Relaxed point defects in YAlSe3 (P21/c)

Each is one defect in a periodic cell, named by the atoms that it adds and removes. Nearby atoms may have rearranged, and its site needn't be the most stable one. Unless it was free, the lattice is the bulk crystal's, which may come from another functional.

One Se vacancy (Al16Se47Y16, charge +2), loosely relaxed in r2SCAN:
79
Lattice="13.5742 0 -0.0001 2.3003 12.0705 -6.7661 -2.3003 12.0705 6.7661" pbc="T T T"
Al 14.804 10.067 -5.57
Y 5.445 12.436 -5.483
Al 9.383 10.069 -5.291
Se 13.737 12.128 -5.312
Se 3.535 10.206 -4.876
Y 11.71 13.879 -4.768
Se 13.825 8.169 -4.578
Al 2.115 16.006 -4.496
Se 9.647 12.116 -4.147
Se 9.881 16.073 -4.132
Se 9.742 8.321 -3.695
Se 6.091 15.89 -3.096
Se 6.102 12.047 -2.737
Se 5.937 8.047 -2.584
Al 13.756 8.033 -2.211
Y 4.054 10.272 -2.206
Al 13.613 20.098 -2.153
Se 2.078 3.944 -2.144
Se 2.189 15.778 -2.139
Se 12.663 17.974 -2.084
Y 4.295 5.66 -2.048
Se 12.543 6.04 -2.038
Se 12.348 13.946 -2.016
Y 4.168 17.778 -1.996
Al 8.29 20.086 -1.912
Al 8.258 8.081 -1.807
Al 6.515 14.069 -1.599
Y 10.466 11.704 -1.461
Y 10.618 4.246 -1.391
Se 2.455 7.983 -1.375
Y 10.6 16.243 -1.351
Se 2.33 20.044 -1.417
Se 12.632 9.887 -1.234
Se 12.552 21.944 -1.165
Al 0.997 13.991 -1.131
Se 2.334 12.033 -0.982
Se 8.791 2.022 -0.801
Se 8.784 14.02 -0.799
Se 8.562 6.034 -0.677
Se 8.605 18.082 -0.711
Se 8.378 10.023 -0.417
Se 8.63 21.888 -0.36
Se 4.955 2.324 0.205
Se 5.115 14.236 0.359
Se 4.862 6.09 0.691
Se 5.005 18.153 0.666
Se 4.781 22.153 0.737
Al 12.637 10.184 1.103
Se 1.037 2.224 1.196
Se 11.384 12.153 1.229
Se 0.703 14.304 1.224
Se 11.169 4.039 1.387
Y 2.686 7.652 1.429
Se 11.103 16.235 1.43
Y 2.98 19.954 1.378
Y 2.981 12.929 1.665
Al 5.311 4.071 1.826
Al 5.383 16.117 1.793
Al 8.696 9.792 1.961
Se 1.294 10.168 1.967
Y 9.413 13.893 2.01
Y 9.311 18.486 2.013
Y 9.32 6.173 2.058
Se 1.063 18.154 2.05
Se 0.635 6.149 2.152
Se 10.963 8.667 2.227
Al -0.242 16.225 2.263
Se 7.626 16.15 2.622
Se 7.281 8.043 2.795
Se 7.71 11.779 2.759
Se 3.698 15.594 3.472
Se 3.639 7.97 4.086
Se 3.973 11.905 4.067
Y 1.817 10.209 4.749
Se 10.05 14.028 4.788
Al 4.229 13.968 5.196
Se -0.079 12.094 5.351
Y 8.242 11.836 5.526
Al -1.274 14.112 5.595

One Se vacancy (Al16Se47Y16, charge -2), loosely relaxed in r2SCAN:
79
Lattice="13.5742 0 -0.0001 2.3003 12.0705 -6.7661 -2.3003 12.0705 6.7661" pbc="T T T"
Al 14.843 10.064 -5.522
Y 5.253 12.373 -5.451
Se 13.86 12.196 -5.389
Al 9.375 10.015 -5.258
Se 3.536 10.077 -4.772
Y 11.793 13.923 -4.686
Se 13.518 8.407 -4.463
Se 9.9 16.116 -4.142
Se 9.878 11.953 -4.033
Al 2.243 15.965 -3.875
Se 9.593 8.085 -3.848
Se 6.195 15.994 -2.921
Se 6.093 12.123 -2.757
Se 5.924 7.977 -2.602
Y 4.031 17.835 -2.295
Al 13.669 20.045 -2.154
Y 4.106 5.726 -2.076
Al 13.679 8.006 -2.131
Se 12.718 5.863 -2.013
Y 4.127 10.27 -1.966
Se 12.798 17.852 -2.009
Al 8.228 8.044 -1.858
Se 12.234 13.993 -1.925
Al 1.191 14.282 -1.908
Al 8.218 20.125 -1.891
Se 2.102 12.011 -1.48
Al 6.456 14.084 -1.508
Se 2.376 7.996 -1.403
Y 10.576 16.236 -1.372
Se 2.358 20.083 -1.401
Y 10.658 4.188 -1.251
Y 10.527 11.818 -1.3
Se 12.434 9.74 -1.104
Se 12.346 21.69 -1.075
Se 8.798 1.971 -0.723
Se 8.757 14.054 -0.728
Se 8.736 6.108 -0.608
Se 8.723 18.207 -0.615
Se 8.428 22.056 -0.483
Se 8.475 9.943 -0.425
Se 5.096 2.081 0.444
Se 5.19 14.079 0.527
Se 4.809 17.914 0.512
Se 4.858 5.946 0.632
Se 1.434 14.847 0.567
Se 4.737 10.166 0.802
Se 4.764 22.158 0.775
Y 2.852 12.477 1.15
Se 1.216 2.461 1.196
Al 12.505 10.093 1.236
Y 2.903 7.857 1.416
Se 11.557 12.247 1.361
Se 11.229 16.132 1.398
Y 3.015 19.867 1.37
Se 11.3 4.065 1.509
Al 7.04 10.008 1.516
Al 5.277 3.994 1.867
Se 0.829 6.249 1.872
Al 5.337 16.061 1.855
Se 1.192 10.206 1.986
Y 9.447 13.882 2.046
Al 0.002 16.08 1.985
Y 9.459 6.217 2.113
Se 0.843 18.3 2.068
Y 9.419 18.336 2.115
Se 11.188 8.43 2.294
Se 7.648 16.116 2.688
Se 7.607 11.922 2.787
Se 7.315 8.083 2.922
Se 3.668 12.252 3.925
Se 4.003 16.068 3.861
Se 3.606 8.019 4.159
Se 0.155 15.536 4.317
Y 1.857 10.304 4.753
Se 10.085 14.009 4.821
Al 4.187 14.123 5.246
Y 8.264 11.789 5.519
Se -0.301 11.898 5.453
Al -1.219 14.074 5.638

One Se vacancy (Al16Se47Y16, charge -1, atomic moments summing to 0.5 μB), relaxed in r2SCAN:
79
Lattice="13.5742 0 -0.0001 2.3003 12.0705 -6.7661 -2.3003 12.0705 6.7661" pbc="T T T"
Al 14.832 10.081 -5.529
Se 13.84 12.209 -5.406
Y 5.271 12.361 -5.43
Al 9.376 10.008 -5.256
Se 3.522 10.091 -4.756
Y 11.733 13.905 -4.738
Se 13.511 8.416 -4.477
Se 9.895 16.125 -4.139
Se 9.856 11.949 -4.019
Al 2.177 15.923 -3.985
Se 9.595 8.086 -3.845
Se 6.179 15.956 -2.919
Se 6.114 12.093 -2.738
Se 5.914 7.989 -2.58
Al 13.665 8.002 -2.152
Y 4.09 17.803 -2.157
Al 13.687 20.055 -2.155
Y 4.097 5.731 -2.075
Se 12.723 5.854 -2.024
Y 4.122 10.271 -1.964
Se 12.335 14.02 -1.998
Se 12.821 17.86 -2.031
Al 8.231 8.06 -1.854
Al 1.244 14.379 -1.859
Al 8.22 20.114 -1.893
Se 2.137 12.114 -1.525
Al 6.491 14.058 -1.501
Se 2.347 7.997 -1.368
Y 10.622 16.253 -1.38
Se 2.371 20.07 -1.382
Y 10.641 4.194 -1.282
Y 10.574 11.827 -1.302
Se 12.436 9.737 -1.11
Se 12.358 21.697 -1.083
Se 8.788 1.968 -0.766
Se 8.801 14.056 -0.743
Se 8.724 6.112 -0.615
Se 8.732 18.189 -0.633
Se 8.414 22.051 -0.494
Se 8.487 9.96 -0.424
Se 5.094 2.077 0.449
Se 5.2 14.083 0.522
Se 4.814 5.939 0.65
Se 1.479 14.913 0.562
Se 4.833 17.943 0.589
Se 4.697 10.123 0.817
Se 4.765 22.158 0.774
Se 1.206 2.438 1.193
Al 12.502 10.107 1.23
Y 2.864 12.493 1.153
Se 11.602 12.278 1.347
Y 2.851 7.798 1.436
Se 11.233 16.133 1.391
Y 3 19.895 1.398
Se 11.257 4.05 1.482
Al 7.026 10.015 1.498
Al 5.277 3.987 1.875
Al 5.348 16.05 1.88
Se 0.791 6.095 2.036
Se 1.198 10.182 1.97
Y 9.455 13.875 2.04
Al -0.008 16.11 1.99
Y 9.443 6.244 2.102
Se 0.822 18.328 2.086
Y 9.417 18.344 2.103
Se 11.219 8.421 2.287
Se 7.66 16.11 2.67
Se 7.597 11.93 2.765
Se 7.301 8.092 2.91
Se 3.645 12.253 3.915
Se 3.991 16.07 3.864
Se 3.589 7.989 4.17
Se 0.18 15.511 4.304
Y 1.84 10.3 4.759
Se 10.077 14.01 4.812
Al 4.171 14.123 5.24
Y 8.256 11.779 5.499
Se -0.303 11.9 5.478
Al -1.232 14.075 5.62

One Y vacancy (Al16Se48Y15, charge -3), loosely relaxed in r2SCAN:
79
Lattice="13.5742 0 -0.0001 2.3003 12.0705 -6.7661 -2.3003 12.0705 6.7661" pbc="T T T"
Al 14.896 10.046 -5.564
Se 3.469 14.161 -5.505
Se 13.766 12.129 -5.409
Al 9.294 10.04 -5.281
Se 3.54 10.152 -4.86
Y 11.768 13.898 -4.769
Se 13.613 8.316 -4.533
Se 9.929 16.117 -4.16
Se 9.829 12.022 -4.081
Se 9.689 8.215 -3.735
Se 6.239 15.948 -2.968
Se 6.219 12.063 -2.711
Se 5.921 8.022 -2.597
Se 2.187 15.865 -2.265
Al 13.719 8.038 -2.185
Al 13.721 20.101 -2.196
Y 4.198 10.392 -2.149
Y 4.226 17.793 -2.086
Se 12.616 18.013 -2.055
Y 4.178 5.733 -2.038
Se 12.579 5.981 -2.003
Se 12.349 14.006 -1.984
Al 8.207 8.013 -1.852
Al 8.188 20.135 -1.857
Al 6.471 14.014 -1.549
Y 10.608 4.169 -1.361
Se 2.401 8.016 -1.411
Y 10.463 11.775 -1.361
Y 10.591 16.276 -1.385
Se 2.393 20.04 -1.412
Se 2.108 12.006 -1.328
Se 12.54 9.84 -1.167
Al 1.052 14.091 -1.187
Al 1.106 1.898 -1.061
Se 12.423 21.783 -1.147
Se 8.786 1.972 -0.768
Se 8.608 6.012 -0.659
Se 8.793 14.072 -0.729
Se 8.665 18.166 -0.64
Se 8.529 21.984 -0.381
Se 8.616 9.802 -0.3
Se 4.954 2.118 0.344
Se 5.042 14.235 0.405
Se 4.925 18.089 0.644
Se 4.942 6.023 0.68
Se 4.784 10.101 0.722
Se 4.745 22.185 0.825
Al 12.585 10.104 1.194
Se 1.039 14.337 1.18
Se 11.441 12.156 1.283
Y 3.051 12.356 1.349
Se 11.222 4.104 1.401
Y 2.969 7.872 1.378
Se 11.207 16.191 1.409
Y 2.974 20.027 1.376
Al 7.055 10.049 1.523
Al 5.296 3.941 1.781
Al 5.316 16.111 1.841
Se 0.987 6.076 2.012
Se 1.256 10.126 2.013
Y 9.471 13.9 2.042
Se 0.977 18.192 2.045
Al -0.014 3.906 2.082
Y 9.377 6.319 2.05
Y 9.36 18.401 2.089
Se 11.384 8.306 2.213
Al -0.108 16.127 2.261
Se 7.628 16.125 2.621
Se 7.514 12.019 2.737
Se 7.366 8.189 3.006
Se 3.891 15.97 3.763
Se 3.809 12.135 4.047
Se 3.599 8.057 4.164
Se -0.174 15.9 4.617
Se 10.052 14.016 4.818
Y 1.73 10.421 4.905
Se -0.395 11.991 4.877
Al 4.138 14.129 5.298
Y 8.246 11.791 5.467

One Y vacancy (Al16Se48Y15, charge -2, atomic moments summing to 0.6 μB), relaxed in r2SCAN:
79
Lattice="13.5742 0 -0.0001 2.3003 12.0705 -6.7661 -2.3003 12.0705 6.7661" pbc="T T T"
Al 14.912 10.085 -5.543
Se 13.801 12.18 -5.454
Se 3.481 14.19 -5.523
Al 9.311 10.021 -5.271
Se 3.551 10.136 -4.83
Y 11.763 13.913 -4.767
Se 13.58 8.368 -4.566
Se 9.943 16.137 -4.163
Se 9.872 12.005 -4.09
Se 9.7 8.209 -3.721
Se 6.246 15.933 -2.955
Se 5.918 7.992 -2.576
Se 6.287 12 -2.623
Se 2.15 15.873 -2.273
Al 13.718 8.038 -2.212
Al 13.737 20.11 -2.215
Y 4.211 10.359 -2.118
Y 4.226 17.765 -2.083
Y 4.176 5.7 -2.003
Se 12.636 5.948 -2.038
Se 12.335 14.002 -1.981
Se 12.569 18.08 -2.027
Al 8.19 20.12 -1.857
Al 8.206 8.014 -1.847
Al 6.488 13.997 -1.531
Y 10.6 4.206 -1.371
Se 2.391 7.996 -1.408
Y 10.446 11.759 -1.363
Y 10.589 16.281 -1.392
Se 2.398 20.018 -1.403
Se 2.108 11.992 -1.347
Se 12.526 9.826 -1.178
Al 1.04 14.074 -1.204
Se 12.62 21.96 -1.179
Se 8.784 1.988 -0.774
Se 8.609 6.015 -0.656
Se 8.81 14.077 -0.738
Se 8.642 18.148 -0.642
Se 8.533 21.974 -0.391
Se 8.633 9.774 -0.268
Se 4.95 2.162 0.351
Se 5.035 14.241 0.401
Se 4.931 18.089 0.64
Se 4.965 6.046 0.705
Se 4.774 10.087 0.75
Se 4.759 22.155 0.83
Al 12.578 10.108 1.178
Se 1.046 14.33 1.157
Se 11.42 12.149 1.286
Y 3.05 12.351 1.318
Se 11.207 4.126 1.4
Y 2.96 7.865 1.377
Se 11.199 16.184 1.4
Y 2.969 19.993 1.403
Al 7.052 10.064 1.523
Al 5.313 3.968 1.801
Al 5.328 16.115 1.838
Se 0.988 6.066 2.009
Y 9.362 6.354 2.043
Se 1.241 10.135 2.028
Y 9.458 13.903 2.02
Al -0.048 3.923 2.087
Se 0.937 18.187 2.097
Y 9.367 18.402 2.072
Se 11.411 8.292 2.198
Al -0.117 16.104 2.229
Se 7.638 16.135 2.613
Se 7.468 12.057 2.72
Se 7.395 8.235 3.039
Se 3.913 16.003 3.772
Se 3.672 12.207 4.062
Se 3.598 8.046 4.163
Se -0.08 15.736 4.576
Se 10.017 14.031 4.808
Y 1.785 10.333 4.919
Se -0.516 11.9 4.87
Al 4.142 14.179 5.315
Y 8.198 11.797 5.438
Al -1.279 13.962 5.691

One Al vacancy (Al15Se48Y16, charge -3), loosely relaxed in r2SCAN:
79
Lattice="13.5742 0 -0.0001 2.3003 12.0705 -6.7661 -2.3003 12.0705 6.7661" pbc="T T T"
Al 14.859 10.095 -5.61
Se 13.793 12.167 -5.42
Y 5.333 12.349 -5.432
Al 9.433 10.012 -5.274
Se 3.533 10.124 -4.771
Y 11.792 13.883 -4.728
Se 13.675 8.296 -4.582
Se 9.841 11.987 -4.067
Se 9.929 16.101 -4.142
Se 9.624 8.066 -3.918
Se 6.189 15.95 -2.965
Se 6.073 12.128 -2.747
Se 5.966 8.007 -2.645
Al 13.694 8.027 -2.218
Se 2.196 15.879 -2.209
Al 13.669 20.118 -2.224
Y 4.224 5.784 -2.07
Y 4.188 17.85 -2.111
Se 12.648 5.936 -2.032
Se 12.338 14.012 -1.955
Se 12.556 18.064 -2.034
Al 8.339 8.15 -1.868
Y 4.17 10.223 -1.933
Al 8.312 20.037 -1.882
Al 6.501 14.075 -1.495
Se 2.377 7.95 -1.416
Se 2.128 12.028 -1.415
Y 10.591 16.277 -1.362
Se 2.362 20.056 -1.404
Y 10.588 4.237 -1.326
Y 10.407 11.669 -1.312
Se 12.591 9.849 -1.2
Al 1.019 14.08 -1.176
Se 12.543 21.931 -1.198
Se 8.793 14.055 -0.761
Se 8.77 2.017 -0.71
Se 8.667 6.116 -0.685
Se 8.573 18.059 -0.593
Se 8.525 9.947 -0.464
Se 8.559 21.931 -0.403
Se 5.056 2.125 0.427
Se 5.066 14.196 0.423
Se 4.903 5.956 0.641
Se 4.859 18.009 0.624
Se 4.734 10.109 0.734
Se 4.793 22.166 0.767
Se 1.095 2.306 1.206
Al 12.479 10.071 1.172
Se 1.159 14.37 1.169
Y 3.072 12.233 1.26
Se 11.509 12.185 1.306
Se 11.162 4.145 1.445
Y 3.069 7.97 1.372
Se 11.215 16.126 1.415
Y 2.986 19.928 1.379
Al 5.33 4.009 1.882
Al 5.352 16.069 1.868
Se 1.008 6.124 1.997
Se 1.178 10.122 2.006
Se 0.957 18.19 2.032
Y 9.113 6.508 2.097
Y 9.342 13.778 2.074
Y 9.414 18.353 2.058
Al -0.154 4.092 2.199
Se 11.408 8.216 2.178
Al -0.103 16.089 2.198
Se 7.641 16.132 2.649
Se 7.541 12.023 2.795
Se 7.27 8.229 2.988
Se 3.928 15.979 3.811
Se 3.757 12.141 4.027
Se 3.616 8.017 4.195
Se -0.021 15.824 4.557
Y 1.843 10.256 4.761
Se 10.073 14.055 4.828
Y 8.177 11.82 5.342
Al 4.186 14.093 5.256
Se -0.184 12.008 5.432
Al -1.261 14.093 5.619

One Al vacancy (Al15Se48Y16, charge -2, atomic moments summing to 0.6 μB), loosely relaxed in r2SCAN:
79
Lattice="13.5742 0 -0.0001 2.3003 12.0705 -6.7661 -2.3003 12.0705 6.7661" pbc="T T T"
Al 14.865 10.092 -5.592
Se 13.799 12.172 -5.404
Y 5.327 12.359 -5.424
Al 9.416 10.019 -5.269
Se 3.538 10.121 -4.773
Y 11.783 13.898 -4.732
Se 13.666 8.297 -4.583
Se 9.834 12.002 -4.079
Se 9.929 16.137 -4.149
Se 9.629 8.074 -3.916
Se 6.186 15.942 -2.963
Se 6.087 12.113 -2.743
Se 5.961 8.005 -2.634
Al 13.698 8.025 -2.221
Se 2.19 15.885 -2.196
Al 13.696 20.105 -2.212
Y 4.223 5.777 -2.054
Y 4.193 17.846 -2.114
Se 12.548 18.07 -2.053
Se 12.64 5.939 -2.043
Se 12.327 13.998 -1.957
Al 8.324 8.148 -1.874
Y 4.162 10.225 -1.939
Al 8.308 20.103 -1.879
Al 6.494 14.065 -1.498
Se 2.375 7.949 -1.42
Se 2.125 12.032 -1.423
Y 10.598 16.271 -1.365
Se 2.381 20.058 -1.402
Y 10.593 4.242 -1.326
Y 10.405 11.666 -1.334
Se 12.592 9.85 -1.199
Al 1.012 14.079 -1.179
Se 12.542 21.907 -1.186
Se 8.792 14.054 -0.765
Se 8.786 1.996 -0.748
Se 8.667 6.116 -0.685
Se 8.612 18.107 -0.635
Se 8.537 9.936 -0.456
Se 8.551 21.98 -0.403
Se 5.05 2.143 0.418
Se 5.116 14.152 0.474
Se 4.872 18.002 0.617
Se 4.948 6.001 0.672
Se 4.711 10.114 0.729
Se 4.787 22.168 0.773
Se 1.069 2.298 1.202
Al 12.511 10.054 1.163
Se 1.089 14.32 1.178
Se 11.437 12.126 1.344
Y 3.057 12.243 1.252
Se 11.16 4.152 1.445
Y 3.052 7.978 1.363
Se 11.2 16.118 1.418
Y 2.989 19.918 1.387
Al 5.326 4.018 1.882
Al 5.34 16.07 1.871
Se 1.002 6.131 1.998
Se 1.18 10.13 2.015
Y 9.361 13.783 2.043
Se 0.962 18.179 2.039
Y 9.162 6.514 2.07
Y 9.408 18.355 2.054
Al -0.151 4.094 2.207
Se 11.403 8.229 2.19
Al -0.109 16.086 2.205
Se 7.64 16.098 2.642
Se 7.526 11.865 2.776
Se 7.287 8.39 2.955
Se 3.921 15.976 3.812
Se 3.785 12.134 4.016
Se 3.632 8.022 4.182
Se -0.042 15.832 4.566
Y 1.855 10.268 4.77
Se 10.059 14.04 4.807
Al 4.183 14.089 5.252
Y 8.22 11.797 5.425
Se -0.184 12.004 5.435
Al -1.266 14.086 5.613

One interstitial Se atom (Al16Se49Y16, charge -2), loosely relaxed in r2SCAN:
81
Lattice="13.5742 0 -0.0001 2.3003 12.0705 -6.7661 -2.3003 12.0705 6.7661" pbc="T T T"
Al 14.839 10.094 -5.575
Y 5.354 12.41 -5.469
Se 13.719 12.151 -5.441
Al 9.388 10.064 -5.284
Se 3.51 10.208 -4.77
Y 11.722 13.892 -4.807
Se 13.76 8.251 -4.566
Se 9.968 16.141 -4.204
Se 9.717 12.074 -4.096
Se 9.758 8.267 -3.779
Se 6.229 15.917 -3.108
Se 5.958 12.166 -2.753
Se 5.824 8.158 -2.564
Se 7.609 5.368 -2.307
Se 12.673 5.827 -2.185
Al 13.733 7.927 -2.191
Se 2.089 15.855 -2.214
Y 4.679 5.474 -2.128
Al 13.756 20.088 -2.078
Se 12.278 13.921 -2.032
Al 8.18 7.796 -1.949
Y 4.027 10.287 -1.94
Y 4.276 17.623 -1.907
Se 12.613 18.04 -1.852
Al 8.224 20.12 -1.908
Y 10.314 4.428 -1.452
Al 6.485 14.116 -1.544
Se 2.418 7.884 -1.417
Y 10.439 11.624 -1.365
Y 10.589 16.226 -1.389
Se 2.424 19.928 -1.315
Se 12.515 9.709 -1.16
Se 2.103 12.036 -1.187
Al 0.938 14.05 -1.181
Se 12.569 21.926 -1.164
Se 8.757 1.98 -0.834
Se 8.79 14.001 -0.805
Se 8.635 18.108 -0.739
Se 8.25 10.018 -0.625
Se 9.732 6.921 -0.368
Se 8.619 21.922 -0.368
Se 4.977 14.599 0.227
Se 4.996 2.265 0.252
Se 5.049 6.098 0.628
Se 5.004 18.231 0.742
Se 4.717 10.171 0.832
Se 4.776 22.198 0.762
Se 1 2.241 1.151
Al 12.598 10.018 1.194
Se 0.778 14.175 1.172
Se 11.353 12.008 1.309
Se 11.167 4.079 1.351
Y 2.952 7.853 1.355
Al 7.065 10.104 1.439
Se 11.22 16.17 1.362
Y 3.164 12.633 1.487
Y 2.974 19.994 1.454
Al 5.389 4.085 1.778
Se 1.269 10.183 1.977
Y 9.49 13.877 1.985
Y 9.387 18.418 1.989
Se 1.036 6.056 2.148
Se 1.154 18.062 2.084
Al -0.166 4.041 2.189
Y 9.461 6.338 2.237
Al -0.115 16.095 2.243
Al 5.331 16.329 2.156
Se 11.493 8.271 2.366
Se 7.737 16.073 2.47
Se 7.441 12.094 2.679
Se 7.415 8.273 2.975
Se 3.482 15.055 3.229
Se 3.938 11.722 4.136
Se 3.611 7.918 4.163
Se -0.077 15.916 4.601
Y 1.761 10.147 4.758
Se 10.007 14.067 4.774
Al 4.179 13.813 5.177
Y 8.242 11.801 5.384
Se -0.144 12.037 5.364
Al -1.293 14.1 5.544

One interstitial Se atom (Al16Se49Y16, charge -1, atomic moments summing to 0.7 μB), loosely relaxed in r2SCAN:
81
Lattice="13.5742 0 -0.0001 2.3003 12.0705 -6.7661 -2.3003 12.0705 6.7661" pbc="T T T"
Al 14.865 10.067 -5.607
Se 13.691 12.091 -5.46
Y 5.375 12.453 -5.452
Al 9.371 10.099 -5.285
Se 3.522 10.223 -4.775
Y 11.76 13.884 -4.804
Se 13.804 8.202 -4.594
Se 9.969 16.112 -4.189
Se 9.697 12.117 -4.107
Se 9.763 8.315 -3.753
Se 6.192 15.865 -3.165
Se 5.994 12.107 -2.737
Se 5.824 8.142 -2.566
Se 7.628 5.293 -2.157
Se 12.615 5.854 -2.172
Al 13.753 7.912 -2.215
Se 2.051 15.901 -2.194
Se 2.182 3.876 -2.138
Al 13.761 20.075 -2.143
Y 4.631 5.494 -2.037
Al 8.15 8.003 -1.966
Se 12.302 13.921 -2.021
Y 4.01 10.28 -1.947
Y 4.299 17.603 -1.887
Al 8.206 20.101 -1.893
Se 12.58 18.058 -1.846
Al 6.518 14.091 -1.588
Y 10.358 4.311 -1.477
Se 2.427 7.86 -1.404
Y 10.484 11.633 -1.397
Y 10.589 16.208 -1.374
Se 2.42 19.92 -1.344
Se 12.532 9.695 -1.188
Se 2.113 12.048 -1.179
Se 12.627 21.94 -1.206
Al 0.953 14.07 -1.149
Se 8.775 1.926 -0.82
Se 8.802 13.987 -0.807
Se 8.608 18.073 -0.743
Se 8.3 10.046 -0.563
Se 9.483 6.776 -0.43
Se 8.616 21.891 -0.346
Se 4.946 14.625 0.138
Se 4.965 2.355 0.189
Se 5.101 6.173 0.688
Se 4.714 10.17 0.826
Se 5.044 18.274 0.779
Se 4.765 22.212 0.763
Se 0.94 2.201 1.177
Al 12.608 9.995 1.166
Se 0.802 14.184 1.214
Se 11.161 4.109 1.343
Se 11.368 11.984 1.298
Y 2.942 7.858 1.38
Se 11.219 16.172 1.376
Y 2.949 20.001 1.436
Al 7.042 10.119 1.47
Y 3.177 12.63 1.473
Al 5.403 4.116 1.774
Se 1.265 10.184 1.975
Y 9.515 13.851 1.977
Al 5.398 16.271 1.994
Y 9.378 18.438 1.977
Se 1.175 18.057 2.121
Al -0.174 4.04 2.202
Se 1.061 6.033 2.159
Y 9.404 6.314 2.281
Se 11.485 8.205 2.272
Al -0.121 16.108 2.268
Se 7.75 16.063 2.453
Se 7.408 12.132 2.665
Se 7.448 8.323 3.033
Se 3.569 15.181 3.258
Se 3.909 11.772 4.126
Se 3.603 7.929 4.177
Y 1.749 10.158 4.761
Se 10.003 14.028 4.77
Al 4.205 13.845 5.187
Y 8.23 11.736 5.36
Se -0.126 12.061 5.386
Al -1.303 14.103 5.567

One interstitial Y atom (Al16Se48Y17, charge +3), relaxed in r2SCAN:
81
Lattice="13.5742 0 -0.0001 2.3003 12.0705 -6.7661 -2.3003 12.0705 6.7661" pbc="T T T"
Al 14.881 10.089 -5.606
Se 13.539 12.014 -5.586
Se 3.116 14.188 -5.53
Al 9.288 10.138 -5.17
Y 5.477 12.668 -5.167
Y 11.739 13.9 -4.845
Se 3.527 10.274 -4.727
Se 13.71 8.293 -4.564
Se 9.942 16.139 -4.176
Se 9.594 12.226 -4.11
Se 9.859 8.463 -3.551
Se 6.058 15.545 -3.406
Se 5.919 7.918 -2.545
Se 6.16 11.913 -2.535
Al 13.726 7.968 -2.203
Se 2.031 15.869 -2.235
Al 13.742 20.042 -2.195
Se 12.68 5.871 -2.064
Se 12.538 18.035 -2.08
Y 4.085 10.108 -1.976
Se 12.326 13.853 -2.014
Y 4.279 5.555 -1.891
Y 4.309 17.493 -1.9
Al 8.219 8.042 -1.812
Al 8.215 20.094 -1.811
Al 6.67 14.03 -1.659
Y 10.508 11.586 -1.537
Y 10.592 4.187 -1.394
Y 10.633 16.251 -1.42
Se 2.387 7.824 -1.341
Al 1.014 13.968 -1.279
Se 2.413 19.852 -1.341
Se 12.715 9.868 -1.159
Se 12.601 21.878 -1.199
Se 2.292 12.016 -1.114
Se 8.752 1.893 -0.872
Se 8.897 13.956 -0.822
Se 8.598 5.994 -0.714
Se 8.644 18.096 -0.655
Se 8.158 22.096 -0.512
Se 8.648 9.803 -0.215
Se 5.043 14.885 -0.066
Se 4.881 2.501 0.073
Se 5.121 6.235 0.743
Se 5.085 18.422 0.724
Se 4.748 10.048 0.818
Se 4.66 22.275 0.968
Se 1.287 14.53 1.056
Al 12.541 9.927 1.196
Y 3.79 12.691 1.164
Se 11.108 4.147 1.377
Y 2.92 7.821 1.423
Se 11.175 16.139 1.369
Al 7.027 10.143 1.533
Se 11.558 12.096 1.485
Y 2.873 19.974 1.468
Al 5.412 4.129 1.746
Al 5.475 16.395 1.798
Y 9.248 6.422 2.017
Y 9.393 13.883 1.962
Se 1.105 5.961 2.146
Al -0.158 16.18 2.113
Y 9.398 18.457 2.06
Al -0.227 4.045 2.184
Se 11.501 8.089 2.191
Se 1.17 10.165 2.15
Se 0.909 18.221 2.281
Se 7.103 12.293 2.552
Se 7.709 16.16 2.573
Y 0.361 12.747 3.041
Se 7.556 8.547 3.25
Se 3.897 15.903 3.537
Se 3.238 12.308 3.908
Se 3.651 7.792 4.156
Se -0.007 15.351 4.376
Se 9.918 13.864 4.736
Y 1.963 9.932 4.975
Al 4.21 14.153 5.135
Y 8.074 11.539 5.26
Se -0.217 11.863 5.622
Al -1.492 13.909 5.69

One interstitial Y atom (Al16Se48Y17, charge +2, atomic moments summing to 0.7 μB), relaxed in r2SCAN:
81
Lattice="13.5742 0 -0.0001 2.3003 12.0705 -6.7661 -2.3003 12.0705 6.7661" pbc="T T T"
Al 14.841 10.079 -5.608
Se 13.717 12.134 -5.463
Y 5.399 12.409 -5.314
Al 9.397 10.057 -5.191
Se 3.522 10.178 -4.785
Y 11.736 13.888 -4.797
Se 13.629 8.318 -4.575
Se 9.932 16.108 -4.173
Se 9.744 12.074 -4.024
Se 9.748 8.231 -3.7
Se 6.16 15.826 -3.11
Se 5.937 7.986 -2.577
Se 6.121 12.008 -2.64
Se 2.105 15.891 -2.266
Al 13.691 7.98 -2.225
Al 13.697 20.059 -2.195
Se 12.704 5.852 -2.069
Y 4.2 5.731 -2.015
Y 4.101 10.176 -2.021
Se 12.328 13.984 -1.984
Y 4.253 17.67 -1.975
Se 12.572 18.01 -2.035
Al 8.25 8.061 -1.829
Al 8.245 20.104 -1.84
Al 6.56 14.056 -1.566
Y 10.573 4.221 -1.388
Se 2.354 7.93 -1.355
Y 10.569 11.753 -1.381
Se 2.073 11.943 -1.371
Y 10.571 16.284 -1.407
Se 2.369 19.93 -1.356
Al 1.035 14.037 -1.298
Se 12.556 9.793 -1.175
Se 12.527 21.868 -1.199
Se 8.748 1.94 -0.819
Se 8.829 14.006 -0.76
Se 8.623 6.055 -0.667
Se 8.603 18.113 -0.646
Se 8.378 22.054 -0.463
Se 8.608 9.905 -0.333
Se 4.979 14.501 0.184
Se 4.992 2.205 0.331
Se 4.993 6.055 0.664
Se 4.815 10.02 0.747
Se 5.006 18.222 0.71
Se 4.768 22.177 0.876
Se 1.335 14.683 1.004
Y 3.306 12.403 1.105
Se 1.009 2.235 1.211
Al 12.57 9.969 1.176
Se 11.163 4.099 1.372
Y 2.989 7.839 1.413
Se 11.168 16.126 1.381
Y 2.948 19.945 1.427
Al 7.1 10.062 1.528
Se 11.637 12.167 1.458
Al 5.352 4.039 1.814
Al 5.361 16.201 1.841
Y 9.339 6.32 2.048
Y 9.389 13.877 2.015
Se 1.015 6.103 2.092
Se 1.237 10.184 2.051
Al -0.156 16.231 2.087
Y 9.374 18.39 2.054
Al -0.152 4.082 2.161
Se 11.421 8.209 2.208
Se 0.834 18.328 2.172
Se 7.646 16.111 2.596
Se 7.347 12.102 2.691
Y 0.485 12.854 2.998
Se 7.435 8.257 3.054
Se 3.919 16.024 3.756
Se 3.307 12.303 3.949
Se 3.647 7.924 4.172
Se 0.096 15.419 4.372
Se 9.989 13.969 4.779
Y 1.857 10.034 4.898
Al 4.165 14.146 5.217
Y 8.178 11.711 5.411
Se -0.294 11.849 5.532
Al -1.388 13.988 5.666
